Relaxed crystal structures

Li2MgGeTe4 (I-4), relaxed in HSEsol:
{"group": "I-4", "cell": {"a": 6.395, "c": 11.921}, "sites": [["Li", "2a", 0, 0, 0], ["Li", "2c", 0, 0.5, 0.25], ["Mg", "2b", 0, 0, 0.5], ["Ge", "2d", 0, 0.5, 0.75], ["Te", "8g", 0.2294, 0.2608, 0.8724]]}

Li2GeTe3 (Cmc21), relaxed in HSEsol:
{"group": "Cmc2_1", "cell": {"a": 13.25, "b": 7.649, "c": 7.018}, "sites": [["Li", "8b", 0.1656, 0.1486, 0], ["Ge", "4a", 0, 0.3398, 0.4865], ["Te", "4a", 0, 0.3377, 0.8649], ["Te", "8b", 0.1606, 0.1911, 0.3832]]}

Ge3Te4 (Pna21), relaxed in HSEsol:
{"group": "Pna2_1", "cell": {"a": 14.261, "b": 6.825, "c": 8.691}, "sites": [["Ge", "4a", 0.0016, -0.0065, 0.024], ["Ge", "4a", 0.2578, -0.009, 0.2686], ["Ge", "4a", 0.0824, 0.3842, 0.2687], ["Te", "4a", 0.0803, 0.759, 0.274], ["Te", "4a", 0.4159, 0.2723, 0.2706], ["Te", "4a", 0.1731, 0.2299, 0.039], ["Te", "4a", 0.173, 0.232, 0.4996]]}

GeTe3 (Pmm2), relaxed in HSEsol:
{"group": "Pmm2", "cell": {"a": 4.237, "b": 6.114, "c": 4.487}, "sites": [["Ge", "1a", 0, 0, 0], ["Te", "1b", 0, 0.5, 0.0326], ["Te", "1c", 0.5, 0, 0.5799], ["Te", "1d", 0.5, 0.5, 0.5395]]}

GeTe3 (P21/c), relaxed in HSEsol:
{"group": "P2_1/c", "cell": {"a": 8.884, "b": 6.25, "c": 11.171, "beta": 117.47}, "sites": [["Ge", "4e", 0.8413, 0.2014, 0.2079], ["Te", "4e", 0.8458, 0.6136, 0.229], ["Te", "4e", 0.7338, 0.0319, 0.3684], ["Te", "4e", 0.636, 0.1098, 0.9554]]}

Ge2Te3 (P-31m), relaxed in HSEsol:
{"group": "P-31m", "cell": {"a": 6.856, "c": 6.996}, "sites": [["Ge", "2c", "1/3", "2/3", 0], ["Ge", "2e", 0, 0, 0.1716], ["Te", "6k", 0.3597, 0, 0.2697]]}

Ge2Te3 (R-3c), relaxed in HSEsol:
{"group": "R-3c", "cell": {"a": 6.998, "c": 23.215}, "sites": [["Ge", "12c", 0, 0, 0.0529], ["Te", "18e", 0.2925, 0, 0.25]]}
